Relaxed structures: GaP0.6875Sb0.3125/AlP on GaAs(001)

Each layer is strained to the substrate's lattice, and an alloy is one quasirandom cell.

A superlattice of the two layers (Al24Ga24P42Sb6), relaxed in r2SCAN:
96
Lattice="7.9917 0 0 0 7.9917 0 0 0 32.7112" pbc="T T T"
Ga 0.118 7.988 0.711
Ga 3.876 7.99 0.702
Ga 0.009 4.002 0.849
Ga 3.989 4 0.842
P 2.004 7.988 2.128
P 2.004 4.004 2.19
P 5.989 4.005 2.204
Sb 5.988 7.986 2.182
Ga 1.999 1.977 3.482
Ga 2.011 6.02 3.509
Ga 5.992 2.122 3.634
Ga 5.983 5.873 3.662
P 0.044 2.001 4.872
P 3.95 2.003 4.882
P 0.046 5.997 4.887
P 3.952 5.995 4.947
Ga 0.013 0.008 6.239
Ga 0.131 3.995 6.16
Ga 3.844 3.963 6.214
Ga 3.986 0.043 6.284
P 1.974 0.025 7.62
P 6.025 0.055 7.62
P 1.961 3.961 7.612
Sb 6.009 3.981 7.656
Ga 1.99 5.967 8.869
Ga 1.89 2.013 9.012
Ga 5.992 6.172 9.035
Ga 6.147 1.864 9.175
P 0.074 1.994 10.576
Sb 3.963 1.989 10.583
Sb 0.053 5.996 10.567
Sb 3.936 5.989 10.576
Ga 0.175 0.131 12.027
Ga 0.007 3.869 12.098
Ga 4.005 3.983 12.233
Ga 3.785 7.987 12.174
Sb 6.012 0.014 13.482
P 1.974 3.965 13.509
P 6.027 3.956 13.521
P 1.942 0.025 13.59
Ga 1.99 2.021 14.913
Ga 6.03 5.862 14.938
Ga 1.957 5.963 14.864
Ga 5.994 2.106 14.995
P 3.978 5.96 16.208
P 0.016 2.024 16.287
P 3.973 2.024 16.273
P 0.016 5.957 16.275
Al 3.994 7.975 17.536
Al 0.022 3.993 17.622
Al 3.97 4.007 17.592
Al -0.001 7.985 17.562
P 2.004 3.999 18.945
P 5.985 3.999 18.901
P 2.003 7.982 18.884
P 5.986 7.983 18.879
Al 2.003 1.983 20.23
Al 5.987 1.992 20.216
Al 1.999 6.003 20.241
Al 5.99 5.995 20.226
P 7.988 1.991 21.545
P 3.998 1.99 21.556
P 3.998 5.997 21.561
P 7.987 5.997 21.556
Al 7.989 0.001 22.881
Al 3.996 3.993 22.88
Al 7.991 3.992 22.875
Al 3.997 7.991 22.887
P 1.996 0 24.208
P 5.995 0 24.206
P 1.996 3.994 24.208
P 5.995 3.994 24.207
Al 1.997 1.996 25.537
Al 5.994 1.994 25.531
Al 1.997 5.994 25.536
Al 5.995 5.997 25.53
P 4 1.992 26.86
P 7.987 1.992 26.86
P 4 5.999 26.859
P 7.988 5.999 26.861
Al -0.001 0.001 28.199
Al 3.997 0 28.199
Al 4.007 3.996 28.173
Al 7.98 3.995 28.173
P 1.998 0.001 29.53
P 5.995 0.002 29.537
P 1.997 3.995 29.464
P 5.994 3.995 29.518
Al 2 2.034 30.818
Al 1.998 5.958 30.814
Al 5.994 2.005 30.859
Al 5.995 5.987 30.856
P 0.023 2.031 32.164
P 3.975 2.032 32.156
P 0.023 5.961 32.154
P 3.974 5.961 32.151
